Relaxed crystal structures

Na2CdOF2 (P4/nmm), relaxed in r2SCAN+rVV10:
{"group": "P4/nmm", "origin": 2, "cell": {"a": 3.247, "c": 14.055}, "sites": [["Cd", "2c", 0.25, 0.25, 0.0834], ["F", "2c", 0.25, 0.25, 0.2575], ["Na", "2c", 0.25, 0.25, 0.4192], ["F", "2c", 0.25, 0.25, 0.5815], ["Na", "2c", 0.25, 0.25, 0.745], ["O", "2c", 0.25, 0.25, 0.9134]]}

K3BiCd2O6 (C2/m), relaxed in r2SCAN+rVV10:
{"group": "C2/m", "cell": {"a": 5.863, "b": 10.151, "c": 6.358, "beta": 107.74}, "sites": [["Bi", "2a", 0, 0, 0], ["Cd", "4g", 0, 0.3341, 0], ["K", "2d", 0, 0.5, 0.5], ["K", "4h", 0, 0.1765, 0.5], ["O", "4i", 0.7609, 0, 0.1967], ["O", "8j", 0.2178, 0.153, 0.1923]]}

Rb2CdOF2 (Immm), relaxed in r2SCAN+rVV10:
{"group": "Immm", "cell": {"a": 3.835, "b": 4.066, "c": 15.049}, "sites": [["Cd", "2a", 0, 0, 0], ["O", "2d", 0.5, 0, 0.5], ["F", "4i", 0, 0, 0.1586], ["Rb", "4i", 0, 0, 0.3448]]}

Na2CdOF2 (I4/mmm), relaxed in r2SCAN+rVV10:
{"group": "I4/mmm", "cell": {"a": 3.237, "c": 42.406}, "sites": [["Cd", "2a", 0, 0, 0], ["F", "4e", 0, 0, 0.0575], ["Na", "4e", 0, 0, 0.111], ["F", "4e", 0, 0, 0.1645], ["Cd", "4e", 0, 0, 0.2223], ["O", "4e", 0, 0, 0.2788], ["Na", "4e", 0, 0, 0.3347], ["F", "4e", 0, 0, 0.3891], ["Na", "4e", 0, 0, 0.4435], ["O", "2b", 0, 0, 0.5]]}

Cd3Pt(OH)6F2 (C2/m), relaxed in r2SCAN+rVV10:
{"group": "C2/m", "cell": {"a": 13.429, "b": 6.715, "c": 6.1, "beta": 125.85}, "sites": [["Pt", "2b", 0, 0.5, 0], ["Cd", "4e", 0.25, 0.25, 0], ["Cd", "2d", 0.5, 0, 0.5], ["F", "4i", 0.1866, 0, 0.6936], ["O", "4i", 0.2957, 0, 0.2861], ["O", "8j", 0.4547, 0.2145, 0.1594], ["H", "4i", 0.2689, 0, 0.4029], ["H", "8j", 0.517, 0.3171, 0.2463]]}

PbCd3O2(OH)4F2 (P2/m), relaxed in r2SCAN+rVV10:
{"group": "P2/m", "cell": {"a": 7.484, "b": 3.362, "c": 7.102, "beta": 96.77}, "sites": [["Pb", "1a", 0, 0, 0], ["Cd", "1g", 0.5, 0, 0.5], ["Cd", "1e", 0.5, 0.5, 0], ["Cd", "1f", 0, 0.5, 0.5], ["O", "2m", 0.284, 0, 0.9332], ["F", "2m", 0.2006, 0, 0.5602], ["H", "2m", 0.2616, 0, 0.7944], ["O", "2n", 0.0575, 0.5, 0.1973], ["O", "2n", 0.4285, 0.5, 0.2949], ["H", "2n", 0.2966, 0.5, 0.2652]]}

PbCd5O2(OH)6F4 (P1), relaxed in r2SCAN+rVV10:
{"group": "P1", "cell": {"a": 6.455, "b": 5.803, "c": 8.034, "alpha": 77.05, "beta": 69.61, "gamma": 72.31}, "sites": [["Pb", "1a", 0.0039, 0.9902, 0.0037], ["Cd", "1a", 0.6938, 0.677, 0.3411], ["Cd", "1a", 0.3199, 0.3288, 0.6618], ["Cd", "1a", 1.0009, 0.9943, 0.4965], ["Cd", "1a", 0.6861, 0.6611, 0.8199], ["Cd", "1a", 0.319, 0.3582, 0.1732], ["O", "1a", 0.1772, 0.0322, 0.1834], ["H", "1a", 0.3102, 0.8901, 0.1669], ["F", "1a", 0.5232, 0.6416, 0.1326], ["O", "1a", 0.8486, 0.6975, 0.5345], ["O", "1a", 0.1554, 0.3002, 0.4698], ["H", "1a", 0.0277, 0.4582, 0.4952], ["F", "1a", 0.4864, 0.3709, 0.8613], ["O", "1a", 0.8353, 0.9839, 0.8121], ["H", "1a", 0.7044, 0.1278, 0.8291], ["O", "1a", 0.6563, 0.083, 0.2004], ["H", "1a", 0.6691, 0.1598, 0.293], ["F", "1a", 0.6713, 0.2838, 0.4566], ["O", "1a", 0.3434, 0.9308, 0.7963], ["H", "1a", 0.3337, 0.852, 0.7034], ["F", "1a", 0.3331, 0.7206, 0.542], ["O", "1a", 0.9855, 0.3746, 0.8967], ["H", "1a", 0.9999, 0.4677, 0.9851], ["O", "1a", 0.0187, 0.6239, 0.1078]]}

PbMgCd4O2(OH)6F4 (Pm), relaxed in r2SCAN+rVV10:
{"group": "Pm", "cell": {"a": 11.296, "b": 3.311, "c": 7.056, "beta": 78.35}, "sites": [["Pb", "1a", -0.0025, 0, 0.0016], ["Mg", "1b", 0.0017, 0.5, 0.5004], ["Cd", "1a", 0.3341, 0, 0.325], ["Cd", "1b", 0.3241, 0.5, 0.8492], ["Cd", "1a", 0.674, 0, 0.6648], ["Cd", "1b", 0.6625, 0.5, 0.1625], ["O", "1a", 0.189, 0, 0.8308], ["O", "1a", 0.8094, 0, 0.1675], ["F", "1a", 0.1169, 0, 0.4911], ["F", "1a", 0.8896, 0, 0.5078], ["H", "1a", 0.1702, 0, 0.7011], ["H", "1a", 0.8278, 0, 0.297], ["O", "1b", 0.0331, 0.5, 0.1887], ["O", "1b", 0.9687, 0.5, 0.8112], ["O", "1b", 0.2715, 0.5, 0.164], ["O", "1b", 0.7244, 0.5, 0.8413], ["H", "1b", 0.182, 0.5, 0.1803], ["H", "1b", 0.8131, 0.5, 0.8278], ["F", "1a", 0.4645, 0, 0.8142], ["O", "1a", 0.5241, 0, 0.163], ["H", "1a", 0.509, 0, 0.0319], ["F", "1b", 0.3668, 0.5, 0.5264], ["O", "1b", 0.6214, 0.5, 0.4862], ["H", "1b", 0.5336, 0.5, 0.5102]]}

PbMgCd4O2(OH)6F4 (Pm), relaxed in r2SCAN+rVV10:
{"group": "Pm", "cell": {"a": 5.422, "b": 10.064, "c": 4.702, "beta": 88.86}, "sites": [["Pb", "1a", 0.0349, 0, 0.9917], ["Cd", "2c", 0.9949, 0.3345, 0.9745], ["Cd", "2c", 0.4981, 0.1767, 0.5065], ["Mg", "1b", 0.4975, 0.5, 0.4995], ["O", "1a", 0.3807, 0, 0.2364], ["H", "1a", 0.4994, 0, 0.0759], ["F", "1a", 0.6596, 0, 0.7833], ["F", "2c", 0.3565, 0.3562, 0.2427], ["O", "2c", 0.6271, 0.3488, 0.7542], ["H", "2c", 0.5217, 0.3525, 0.9247], ["O", "2c", 0.8745, 0.1573, 0.2693], ["H", "2c", 0.9786, 0.1568, 0.4476], ["O", "2c", 0.1346, 0.1586, 0.7274], ["F", "1b", 0.8207, 0.5, 0.2739], ["O", "1b", 0.156, 0.5, 0.7129], ["H", "1b", 0.0408, 0.5, 0.5559]]}

PbMgCd4O2(OH)6F4 (Pm), relaxed in r2SCAN+rVV10:
{"group": "Pm", "cell": {"a": 11.091, "b": 6.686, "c": 7.071, "beta": 78.67}, "sites": [["Pb", "2c", -0.0029, 0.25, -0.0002], ["Cd", "1a", -0.0037, 0, 0.5], ["Cd", "1b", 0.0047, 0.5, 0.4969], ["Cd", "2c", 0.345, 0.2506, 0.3239], ["Cd", "2c", 0.6582, 0.2479, 0.6724], ["Mg", "1a", 0.3265, 0, 0.8482], ["Cd", "1b", 0.3229, 0.5, 0.8375], ["Cd", "1a", 0.6645, 0, 0.1654], ["Mg", "1b", 0.6649, 0.5, 0.1532], ["O", "2c", 0.1932, 0.2274, 0.8405], ["H", "2c", 0.1791, 0.2258, 0.7079], ["F", "2c", 0.4535, 0.2195, 0.8287], ["O", "2c", 0.8024, 0.2718, 0.1579], ["H", "2c", 0.8178, 0.2734, 0.2897], ["O", "2c", 0.54, 0.271, 0.1624], ["H", "2c", 0.5166, 0.2582, 0.0374], ["F", "2c", 0.1391, 0.2451, 0.4901], ["F", "2c", 0.8616, 0.2557, 0.506], ["O", "1a", 0.0312, 0, 0.1808], ["O", "1b", 0.0395, 0.5, 0.1754], ["O", "1a", 0.9586, 0, 0.821], ["O", "1b", 0.9639, 0.5, 0.8173], ["O", "1a", 0.2909, 0, 0.144], ["H", "1a", 0.2007, 0, 0.1718], ["O", "1b", 0.2845, 0.5, 0.151], ["H", "1b", 0.194, 0.5, 0.17], ["O", "1a", 0.7147, 0, 0.8442], ["H", "1a", 0.805, 0, 0.829], ["O", "1b", 0.7037, 0.5, 0.851], ["H", "1b", 0.7941, 0.5, 0.8261], ["F", "1a", 0.3575, 0, 0.5537], ["O", "1a", 0.611, 0, 0.4894], ["H", "1a", 0.5214, 0, 0.5123], ["O", "1b", 0.3821, 0.5, 0.5236], ["H", "1b", 0.4718, 0.5, 0.4975], ["F", "1b", 0.636, 0.5, 0.4508]]}
